Relaxed structures from a DFT study of an O vacancy near the interface of amorphous HfO2 on amorphous InGaZnO4

They can include metastable forms and reference structures, such as a clean host or a free molecule. Learned potentials proposed many of the starting structures, and made any amorphous part.

A periodic cell (Ga20Hf40In20O159Zn20, charge +2), relaxed in HSE06:
259
Lattice="11 0 0 0 11 0 0 0 26.3517" pbc="T T T"
O 7.866 1.071 0.056
O 6.05 8.454 0.092
In 1.708 9.353 0.257
O 4.383 5.75 0.424
O 5.181 0.123 0.457
Ga 0.867 4.388 0.716
O 3.426 8.314 0.661
In 9.507 2.186 0.866
O 10.373 5.63 0.87
Zn 5.191 2.049 0.976
O 0.188 7.995 1.144
O 7.668 9.808 1.515
O 7.196 5.455 1.633
Zn 6.967 7.513 1.55
In 4.849 9.603 1.798
In 1.862 1.102 1.873
O 1.844 5.465 1.949
In 9.697 9.533 1.874
O 0.72 10.34 1.864
O 0.806 2.935 2.03
Zn 7.249 0.613 2.052
O 3.629 2.22 2.19
Ga 9.004 5.538 2.204
In 3.628 6.66 2.163
O 6.573 2.449 2.348
O 8.75 7.458 2.321
Ga 0.656 6.828 2.515
O 9.226 3.711 2.647
O 9.205 0.981 2.695
Zn 6.126 4.256 2.726
O 5.354 7.775 2.741
O 3.207 10.55 2.716
Zn 2.862 3.837 2.853
O 1.981 7.9 3.162
O 4.494 4.911 3.412
O 5.839 10.878 3.4
Ga 1.707 9.719 3.531
Zn 4.232 1.006 3.687
O 10.456 5.974 3.651
Zn 8.088 2.477 3.775
In 0.052 3.867 3.826
O 10.212 9.301 3.944
O 1.173 0.657 4.095
In 9.05 7.596 4.507
In 10.157 0.367 4.591
O 1.945 4.145 4.574
O 7.629 5.943 4.552
In 5.81 7.116 4.676
O 3.745 6.865 4.903
Ga 6.796 10.363 4.855
O 7.205 8.622 5
O 6.823 3.162 5.112
O 8.158 0.607 5.274
O 10.243 2.715 5.317
O 2.385 9.645 5.294
O 3.724 1.79 5.393
In 3.675 4.836 5.448
Ga 7.25 4.733 5.895
Ga 3.011 8.101 5.984
In 2.031 0.624 6.067
Zn 5.428 2.127 6.096
O 5.91 0.059 6.345
O 5.613 5.524 6.319
O 9.666 7.501 6.524
O 10.96 10.641 6.468
Zn 0.157 8.743 6.77
O 4.656 8.406 6.891
O 1.62 7.484 6.995
Ga 7.7 0.952 7.089
Ga 10.605 2.966 7.083
O 3.014 4.727 7.412
O 8.306 4.864 7.425
Zn 1.351 5.714 7.465
Ga 4.8 10.125 7.49
O 0.959 1.759 7.635
O 9.151 2.062 7.814
O 6.459 2.228 7.773
Zn 5.47 6.85 7.751
O 3.078 10.734 7.771
Ga 8.875 6.584 7.868
O 8.408 10.509 8.017
O 0.131 4.411 8.121
In 10.35 0.265 8.403
O 7.285 7.292 8.567
O 0.505 9.389 8.865
In 7.862 3.438 9.01
Ga 3.68 4.631 9.124
O 5.681 10.434 9.054
Zn 1.972 2.169 9.17
O 10.192 6.603 9.24
Ga 2.263 9.935 9.243
In 7.484 9.247 9.277
Zn 5.446 1.477 9.412
O 4.644 6.208 9.365
O 3.86 2.82 9.46
Ga 10.64 4.908 9.904
O 3.535 8.808 9.961
Ga 10.81 8.166 10.104
O 2.32 5.464 10.205
O 2.025 0.377 10.33
O 9.971 0.605 10.395
O 7.068 2.037 10.387
O 9.463 3.601 10.377
O 6.931 4.746 10.446
O 9.136 8.735 10.6
In 6.316 6.629 10.719
Ga 3.08 7.134 10.694
O 1.403 2.784 10.943
O 6.315 8.703 10.907
Ga 4.82 9.859 10.974
O 4.901 0.689 11.178
O 1.32 7.925 11.159
In 8.241 0.738 11.422
Zn 0.515 0.458 11.559
In 3.284 1.815 11.577
O 0.07 5.149 11.708
Ga 1.786 4.39 11.781
Zn 6.812 3.394 11.852
O 4.475 6.715 11.977
O 3.54 3.861 12.214
In 9.952 3.289 12.417
O 10.939 9.793 12.613
In 8.849 8.633 12.661
O 4.309 9.443 12.713
O 7.997 2.194 12.947
O 7.276 7.252 12.899
Ga 4.463 5.184 12.981
Ga 1 8.279 13.023
O 7.865 10.476 13.003
O 10.826 1.548 13.124
O 2.615 0.968 13.341
O 6.169 4.51 13.304
Zn 5.586 8.185 13.322
O 1.999 6.638 13.456
O 10.361 7.391 13.457
O 1.151 3.896 13.612
Zn 7.806 5.711 13.861
O 9.425 4.591 13.98
Zn 3.369 10.299 14.117
Zn 10.371 10.83 14.07
Hf 0.242 5.691 14.213
Hf 1.446 2.091 14.502
Hf 7.398 0.987 14.666
O 1.878 8.857 14.66
O 4.218 5.453 14.801
O 5.639 2.254 15.128
Hf 3.031 7.145 15.249
O 4.858 8.126 15.161
O 8.963 10.915 15.373
O 0.684 0.323 15.531
Hf 5.672 4.221 15.478
O 7.355 5.236 15.725
O 6.077 10.833 15.722
O 8.4 2.365 15.773
O 1.653 5.704 15.837
O 2.869 2.584 15.869
O 0.064 2.779 15.919
O 10.2 5.991 15.954
O 3.372 10.669 16.031
Hf 9.209 4.24 16.261
Hf 4.525 1.216 16.564
Hf 9.987 1.163 16.62
Hf 5.852 9.012 16.73
Hf 1.363 9.735 16.723
O 7.617 8.241 16.751
O 2.499 7.9 17.089
O 10.87 8.26 17.122
O 5.415 4.277 17.407
Hf 1.779 3.335 17.52
Hf 0.623 6.407 17.486
O 10.903 4.319 17.664
O 10.495 10.596 17.817
O 5.179 7.374 17.856
O 8.322 4.58 17.991
O 5.851 1.45 18.05
Hf 9.069 8.787 18.095
Hf 6.735 6.03 18.225
O 9.352 1.987 18.326
O 3.474 2.26 18.273
O 2.279 10.281 18.343
O 5.129 9.898 18.488
O 2.12 5.143 18.554
O 8.004 10.431 18.583
O 1.035 1.965 18.668
Hf 3.583 8.502 19.021
O 8.136 7.204 19.113
Hf 5.211 3.171 19.2
Hf 9.857 3.784 19.349
O 10.602 6.104 19.323
O 1.676 7.757 19.631
Hf 9.682 0.414 19.671
Hf 2.565 0.832 19.71
Hf 6.332 0.236 19.759
O 5.868 5.247 19.762
O 9.992 8.924 19.965
O 6.848 2.483 20.18
O 4.564 1.272 20.373
Hf 1.401 5.77 20.394
O 8.643 4.796 20.547
O 0.538 0.148 20.612
O 4.275 7.564 20.632
O 3.025 9.903 20.59
O 0.453 4.033 20.733
O 9.723 2.2 20.773
O 4.155 3.827 20.811
O 8.12 0.178 20.939
Hf 9.267 6.723 20.892
Hf 0.805 9.104 21.018
O 2.276 1.99 21.394
O 5.991 9.923 21.426
Hf 4.667 5.716 21.637
Hf 7.516 3.563 21.74
O 0.181 7.037 21.726
O 7.9 7.838 21.831
Hf 0.396 2.24 21.896
O 2.55 5.944 22.004
Hf 4.123 2.337 22.341
O 6.516 5.217 22.311
Hf 4.193 9.233 22.257
Hf 7.912 9.781 22.397
O 2.085 8.697 22.582
O 10.069 9.556 22.575
O 4.036 0.228 22.837
O 6.155 2.437 22.877
O 8.98 5.682 22.853
O 5.083 7.403 23.079
O 4.148 4.296 23.226
O 8.691 2.936 23.253
O 0.605 0.83 23.463
O 0.398 3.406 23.531
Hf 7.27 6.742 23.549
Hf 1.539 6.987 23.464
O 8.515 0.126 24.019
O 7.267 8.771 24.105
O 3.253 2.118 24.3
Hf 9.696 4.442 24.341
Hf 10.4 10.429 24.375
O 3.962 9.277 24.489
O 6.118 0.32 24.561
Hf 7.299 2.007 24.573
O 0.107 6.039 24.596
O 2.961 6.362 24.699
Hf 4.119 0.245 24.867
O 5.903 5.885 24.877
O 0.629 8.646 24.9
Hf 1.198 2.082 25.013
Hf 3.993 4.384 25.19
O 8.506 6.348 25.249
Hf 4.588 7.448 25.306
O 8.261 3.595 25.616
O 5.566 3.104 25.724
Hf 7.29 10.046 25.774
O 10.78 0.833 25.926
O 10.748 3.362 25.944
Hf 10.164 7.288 25.863
O 9.309 9.253 25.887
O 2.256 3.711 26.016
O 2.361 0.4 26.109
Zn 6.885 4.848 26.183

A periodic cell (Ga20Hf40In20O159Zn20, charge +1, net moment 1 μB), relaxed in HSE06:
259
Lattice="11 0 0 0 11 0 0 0 26.3517" pbc="T T T"
O 7.859 1.05 0.055
O 6.048 8.41 0.098
In 1.713 9.316 0.244
O 4.376 5.717 0.421
O 5.164 0.091 0.463
Ga 0.876 4.331 0.723
O 3.43 8.279 0.653
In 9.514 2.159 0.874
O 10.396 5.607 0.885
Zn 5.226 2.024 1.007
O 0.19 7.975 1.123
O 7.642 9.779 1.51
Zn 6.963 7.483 1.579
O 7.179 5.414 1.687
In 4.838 9.569 1.803
In 9.692 9.56 1.849
In 1.874 1.045 1.912
O 0.74 10.296 1.852
O 0.782 2.856 2.002
O 1.848 5.38 1.972
Zn 7.263 0.594 2.066
O 3.645 2.15 2.21
Ga 8.998 5.502 2.208
In 3.626 6.614 2.171
O 8.769 7.44 2.299
O 6.6 2.424 2.383
Ga 0.637 6.763 2.462
O 9.246 0.862 2.627
O 9.232 3.66 2.621
O 5.34 7.75 2.764
O 3.197 10.447 2.804
Zn 2.95 3.785 2.897
Zn 6.17 4.224 2.912
O 1.971 7.825 3.115
O 5.838 10.845 3.389
O 4.487 4.924 3.483
O 10.448 5.918 3.627
Ga 1.639 9.619 3.551
Zn 4.217 0.924 3.712
Zn 8.139 2.466 3.837
In 0.091 3.841 3.794
O 10.256 9.292 3.913
O 1.19 0.599 4.094
O 7.628 5.992 4.546
In 9.066 7.607 4.484
In 10.158 0.349 4.568
O 1.985 3.997 4.577
In 5.77 7.172 4.724
Ga 6.806 10.383 4.852
O 6.763 3.292 5.045
O 3.676 6.886 4.973
O 7.238 8.65 5
O 10.159 2.581 5.143
O 8.14 0.683 5.219
O 3.717 1.654 5.423
O 2.066 9.461 5.408
In 3.564 4.895 5.557
Ga 7.219 4.833 5.915
Zn 5.407 2.19 6.039
In 1.969 0.601 6.077
Ga 2.987 8.063 6.148
O 5.937 0.117 6.321
O 5.609 5.644 6.339
O 9.877 7.499 6.424
O 10.914 10.696 6.499
Zn 0.352 8.778 6.712
O 4.701 8.53 6.8
Ga 10.592 2.981 6.883
Ga 7.712 1.033 7.057
O 0.111 4.697 7.155
O 8.322 4.923 7.409
Ga 9.847 6.01 7.43
O 1.768 7.476 7.364
Ga 4.757 10.248 7.436
O 0.919 1.855 7.592
O 3.215 4.63 7.574
O 6.463 2.3 7.689
O 9.172 2.171 7.812
Zn 5.471 6.98 7.757
O 3.019 10.734 7.75
O 8.407 10.57 7.952
Zn 1.634 5.67 8.132
In 10.339 0.323 8.429
O 7.107 7.341 8.77
O 0.578 9.485 8.931
In 7.78 3.536 8.956
O 5.612 10.563 9.008
Zn 1.918 2.3 9.126
O 10.653 6.414 9.123
In 7.338 9.297 9.067
Ga 4.071 4.577 9.271
O 4.514 6.489 9.349
Zn 5.459 1.588 9.398
Ga 2.369 10.019 9.351
O 3.795 2.707 9.475
O 5.965 4.397 9.906
Ga 0.122 8.074 9.991
O 2.384 5.486 10.128
O 3.719 9.029 10.139
O 7.192 2.06 10.299
O 1.998 0.478 10.355
O 9.842 0.478 10.416
In 6.365 6.375 10.572
Ga 3.269 7.207 10.642
O 8.814 4.32 10.725
Ga 9.771 5.879 10.732
O 1.228 2.842 10.869
O 9.488 7.767 10.858
O 6.978 9.671 11.061
Ga 5.057 10.096 11.088
O 1.536 7.944 11.165
O 5.015 0.927 11.293
In 8.016 0.55 11.406
Zn 0.434 0.53 11.54
In 3.233 1.899 11.531
Ga 1.664 4.457 11.613
Zn 6.569 3.232 11.778
O 3.472 3.975 12.02
O 10.981 5.272 11.969
O 4.617 6.788 11.988
In 9.669 3.289 12.523
O 0.014 9.804 12.595
In 8.98 8.666 12.67
O 4.649 9.576 12.805
O 7.868 2.134 12.929
Ga 4.412 5.205 12.929
Ga 1.097 8.308 13.043
O 10.796 1.63 13.129
O 6.04 4.373 13.194
O 8.298 10.589 13.232
O 2.646 0.992 13.309
O 2.092 6.662 13.475
Zn 5.755 8.204 13.461
O 1.32 3.933 13.576
O 10.497 7.466 13.641
O 7.524 7.572 13.581
Zn 10.277 10.889 14.032
Zn 3.481 10.357 14.094
O 9.597 4.488 14.173
Hf 0.294 5.665 14.196
Hf 1.465 2.145 14.436
O 2.027 8.9 14.645
Hf 7.483 0.976 14.742
O 4.282 5.478 14.783
O 5.746 2.279 15.148
Zn 8.38 6.995 15.207
Hf 5.826 4.283 15.336
Hf 3.09 7.124 15.251
O 4.869 8.172 15.256
O 0.696 0.301 15.508
O 9.002 10.915 15.587
O 6.108 10.837 15.742
O 8.498 2.386 15.783
O 2.898 2.601 15.839
O 7.407 5.361 15.854
O 1.626 5.722 15.857
O 0.179 2.781 15.955
O 10.1 6.138 15.987
O 3.416 10.734 16.019
Hf 9.276 4.229 16.256
Hf 4.556 1.298 16.527
O 7.75 8.268 16.621
Hf 1.47 9.759 16.647
Hf 10.093 1.164 16.683
Hf 5.917 9.039 16.761
O 2.547 7.888 17.099
O 10.935 8.327 17.111
O 5.455 4.222 17.322
Hf 1.798 3.354 17.466
Hf 0.658 6.468 17.512
O 10.919 4.368 17.63
O 5.288 7.366 17.849
O 10.499 10.614 17.928
O 8.356 4.518 18.024
O 5.849 1.428 18.057
Hf 9.136 8.821 18.115
Hf 6.759 5.933 18.184
O 3.478 2.278 18.258
O 2.322 10.283 18.318
O 9.363 1.997 18.362
O 2.137 5.159 18.548
O 5.146 9.863 18.514
O 1.042 1.969 18.616
O 7.973 10.379 18.61
O 8.164 7.184 19.031
Hf 3.598 8.489 19.012
Hf 5.216 3.167 19.162
Hf 9.875 3.808 19.34
O 10.618 6.085 19.325
O 1.666 7.744 19.601
Hf 9.66 0.453 19.7
Hf 2.557 0.835 19.676
O 5.87 5.186 19.733
Hf 6.316 0.225 19.77
O 9.996 8.829 19.988
O 6.835 2.453 20.179
O 4.544 1.245 20.363
Hf 1.418 5.754 20.393
O 0.516 0.142 20.607
O 8.657 4.799 20.559
O 4.268 7.527 20.617
O 3.002 9.876 20.582
O 0.486 4.018 20.729
O 9.705 2.23 20.807
O 4.151 3.802 20.798
Hf 9.269 6.742 20.863
O 8.102 0.171 20.958
Hf 0.819 9.091 21.012
O 2.272 1.964 21.385
O 5.978 9.901 21.436
Hf 4.67 5.678 21.627
Hf 7.533 3.53 21.724
O 0.19 7.019 21.723
O 7.88 7.818 21.818
Hf 0.4 2.24 21.904
O 2.557 5.927 22.009
Hf 4.124 2.309 22.325
O 6.521 5.186 22.296
Hf 4.183 9.207 22.257
Hf 7.897 9.758 22.403
O 2.08 8.678 22.581
O 10.054 9.541 22.565
O 4.028 0.199 22.834
O 6.156 2.412 22.869
O 8.982 5.68 22.866
O 5.081 7.373 23.074
O 4.15 4.268 23.218
O 8.683 2.923 23.268
O 0.601 0.812 23.458
O 0.399 3.393 23.536
Hf 7.269 6.708 23.546
Hf 1.531 6.963 23.464
O 8.504 0.104 24.019
O 7.266 8.74 24.11
O 3.249 2.091 24.288
Hf 9.68 4.431 24.353
Hf 10.39 10.411 24.368
O 3.963 9.251 24.487
O 6.109 0.3 24.567
Hf 7.289 1.995 24.58
O 0.102 6.021 24.602
O 2.957 6.335 24.698
Hf 4.112 0.223 24.868
O 5.904 5.847 24.879
O 0.618 8.626 24.886
Hf 1.193 2.052 25.016
Hf 3.992 4.352 25.183
O 8.501 6.317 25.265
Hf 4.589 7.417 25.305
O 8.241 3.586 25.625
O 5.556 3.069 25.733
Hf 7.275 10.022 25.78
O 10.775 0.803 25.915
O 10.74 3.338 25.938
Hf 10.154 7.271 25.864
O 9.303 9.241 25.889
O 2.259 3.676 26.008
O 2.363 0.371 26.112
Zn 6.853 4.818 26.234

A periodic cell (Ga20Hf40In20O159Zn20, charge +1, net moment 1 μB), relaxed in HSE06:
259
Lattice="11 0 0 0 11 0 0 0 26.3517" pbc="T T T"
O 7.885 1.069 0.055
O 6.053 8.422 0.102
In 1.705 9.323 0.258
O 4.367 5.727 0.424
O 5.171 0.096 0.478
Ga 0.853 4.333 0.719
O 3.427 8.287 0.658
In 9.549 2.135 0.905
O 10.381 5.609 0.883
Zn 5.213 2.032 1.005
O 0.18 7.976 1.131
O 7.659 9.794 1.51
Zn 6.957 7.482 1.579
O 7.176 5.42 1.67
In 4.831 9.573 1.815
In 1.87 1.041 1.927
In 9.69 9.533 1.877
O 0.727 10.298 1.867
O 0.744 2.84 1.991
O 1.833 5.375 1.973
Zn 7.256 0.6 2.066
O 3.631 2.155 2.211
Ga 8.989 5.509 2.216
In 3.615 6.615 2.175
O 8.757 7.445 2.316
O 6.585 2.422 2.381
Ga 0.634 6.766 2.472
O 9.22 3.67 2.631
O 9.229 0.891 2.676
O 5.332 7.749 2.764
O 3.194 10.447 2.823
Zn 2.938 3.791 2.895
Zn 6.164 4.226 2.879
O 1.97 7.83 3.115
O 5.845 10.842 3.404
O 4.488 4.916 3.465
O 10.445 5.925 3.634
Ga 1.63 9.621 3.576
Zn 4.228 0.934 3.713
Zn 8.13 2.455 3.839
In 0.078 3.842 3.794
O 10.258 9.288 3.937
O 1.198 0.599 4.108
O 7.623 5.973 4.531
In 9.068 7.593 4.514
In 10.165 0.363 4.597
O 1.972 4.009 4.575
In 5.756 7.158 4.72
Ga 6.814 10.366 4.866
O 3.656 6.849 4.972
O 7.233 8.627 4.995
O 6.769 3.241 5.062
O 10.176 2.624 5.19
O 8.154 0.645 5.264
O 3.719 1.684 5.41
O 2.045 9.441 5.436
In 3.59 4.848 5.547
Ga 7.222 4.801 5.888
In 1.995 0.609 6.096
Zn 5.408 2.148 6.075
Ga 2.973 8.03 6.15
O 5.598 5.593 6.304
O 5.953 0.079 6.353
O 9.864 7.498 6.463
O 10.926 10.731 6.503
Zn 0.341 8.789 6.732
O 4.706 8.485 6.759
Ga 10.59 3.025 6.937
Ga 7.705 0.978 7.101
O 0.035 4.742 7.378
O 8.286 4.893 7.4
O 1.758 7.437 7.376
Ga 4.847 10.152 7.498
O 0.947 1.896 7.613
O 3.227 4.519 7.563
Ga 9.736 6.066 7.557
O 6.432 2.239 7.734
Zn 5.502 6.95 7.704
O 3.113 10.74 7.74
O 9.149 2.181 7.805
Zn 1.678 5.618 8.073
O 8.413 10.592 8.094
In 10.351 0.371 8.436
O 7.136 7.251 8.698
O 0.573 9.537 8.845
In 7.731 3.513 8.934
O 5.728 10.392 9.073
Zn 1.969 2.281 9.163
O 4.407 6.47 9.231
In 7.527 9.165 9.248
Ga 4.109 4.553 9.258
O 10.292 6.593 9.3
Ga 2.341 10.02 9.279
Zn 5.456 1.412 9.446
O 3.872 2.693 9.54
O 6.027 4.553 9.986
Ga 10.907 8.261 9.999
O 2.322 5.408 10.104
O 3.571 8.917 10.066
O 2.067 0.466 10.328
O 7.085 2.075 10.324
O 9.975 0.854 10.405
In 6.174 6.625 10.508
O 9.246 8.858 10.535
Ga 3.09 7.133 10.566
O 8.768 4.128 10.772
Ga 9.561 5.792 10.844
O 1.264 2.768 10.928
O 1.341 7.902 11.108
O 6.46 8.695 11.064
Ga 4.912 9.826 11.095
O 4.984 0.658 11.268
In 8.198 0.765 11.377
Zn 0.536 0.623 11.543
In 3.337 1.843 11.559
Ga 1.653 4.406 11.624
Zn 6.785 3.489 11.739
O 10.93 5.2 11.947
O 4.475 6.701 11.87
O 3.442 3.915 12.091
In 9.802 3.289 12.554
In 8.838 8.674 12.56
O 0.039 9.863 12.553
O 4.391 9.422 12.831
O 7.941 2.219 12.931
Ga 4.399 5.194 12.905
Ga 1.042 8.322 12.987
O 7.921 10.554 12.979
O 10.811 1.599 13.183
O 6.068 4.466 13.201
O 2.641 1.013 13.332
O 2.023 6.702 13.441
O 10.393 7.477 13.482
Zn 5.755 8.332 13.505
O 1.249 3.95 13.604
O 7.476 7.6 13.619
Zn 10.392 10.819 14.033
Zn 3.385 10.353 14.131
O 9.571 4.502 14.187
Hf 0.242 5.713 14.176
Hf 1.464 2.164 14.463
Hf 7.413 1.009 14.632
O 1.916 8.901 14.674
O 4.244 5.51 14.755
O 5.702 2.308 15.101
Zn 8.354 7.008 15.211
Hf 3.047 7.166 15.224
Hf 5.789 4.318 15.326
O 4.838 8.201 15.298
O 8.98 10.922 15.348
O 0.689 0.314 15.525
O 6.09 10.857 15.711
O 8.433 2.375 15.762
O 1.591 5.771 15.822
O 2.88 2.631 15.86
O 7.377 5.375 15.873
O 0.134 2.753 15.976
O 10.07 6.16 15.967
O 3.383 10.757 16.044
Hf 9.254 4.224 16.246
Hf 4.548 1.313 16.518
Hf 10.006 1.145 16.595
O 7.737 8.283 16.626
Hf 1.421 9.765 16.687
Hf 5.907 9.065 16.775
O 2.526 7.896 17.104
O 10.905 8.318 17.132
O 5.428 4.223 17.315
Hf 1.78 3.349 17.5
Hf 0.653 6.471 17.505
O 10.914 4.391 17.603
O 5.292 7.384 17.867
O 10.477 10.619 17.853
O 5.842 1.435 18.046
O 8.352 4.518 18.021
Hf 9.114 8.798 18.133
Hf 6.746 5.933 18.175
O 9.374 2 18.307
O 3.468 2.265 18.261
O 2.29 10.29 18.346
O 2.127 5.158 18.545
O 5.132 9.882 18.521
O 7.968 10.39 18.573
O 1.036 2.026 18.716
O 8.152 7.176 19.041
Hf 3.592 8.495 19.019
Hf 5.207 3.168 19.161
Hf 9.883 3.805 19.323
O 10.612 6.089 19.324
O 1.664 7.75 19.611
Hf 9.676 0.46 19.659
Hf 2.561 0.842 19.697
O 5.868 5.176 19.728
Hf 6.32 0.237 19.767
O 9.993 8.855 19.983
O 6.833 2.45 20.172
O 4.548 1.254 20.37
Hf 1.413 5.763 20.397
O 0.514 0.138 20.599
O 8.662 4.787 20.55
O 4.266 7.527 20.616
O 3.013 9.882 20.594
O 0.469 4.039 20.749
O 9.714 2.224 20.764
O 4.145 3.805 20.801
O 8.123 0.163 20.927
Hf 9.266 6.723 20.873
Hf 0.812 9.097 21.021
O 2.27 1.962 21.411
O 5.987 9.916 21.434
Hf 4.666 5.683 21.629
Hf 7.527 3.536 21.715
O 0.185 7.023 21.724
O 7.886 7.824 21.814
Hf 0.39 2.247 21.898
O 2.555 5.933 22.012
Hf 4.125 2.317 22.337
O 6.52 5.195 22.292
Hf 4.189 9.219 22.264
Hf 7.909 9.764 22.389
O 2.083 8.684 22.586
O 10.066 9.537 22.568
O 4.039 0.209 22.845
O 6.163 2.42 22.873
O 8.977 5.684 22.852
O 5.081 7.383 23.072
O 8.71 2.911 23.227
O 4.149 4.273 23.223
O 0.594 0.818 23.457
O 0.406 3.396 23.536
Hf 7.261 6.723 23.546
Hf 1.531 6.97 23.468
O 8.51 0.115 24.008
O 7.262 8.759 24.099
O 3.249 2.096 24.3
Hf 9.68 4.433 24.332
Hf 10.394 10.41 24.371
O 3.97 9.26 24.49
O 6.115 0.315 24.585
Hf 7.318 1.993 24.564
O 0.1 6.022 24.599
O 2.955 6.345 24.699
Hf 4.118 0.23 24.88
O 5.897 5.865 24.88
O 0.623 8.628 24.893
Hf 1.191 2.055 25.015
Hf 3.98 4.359 25.19
O 8.498 6.345 25.249
Hf 4.586 7.427 25.312
O 8.215 3.616 25.56
O 5.541 3.089 25.747
Hf 7.283 10.029 25.781
O 10.789 0.793 25.922
O 10.716 3.333 25.932
Hf 10.153 7.274 25.86
O 9.302 9.242 25.879
O 2.24 3.686 26.008
O 2.369 0.371 26.124
Zn 6.836 4.813 26.224
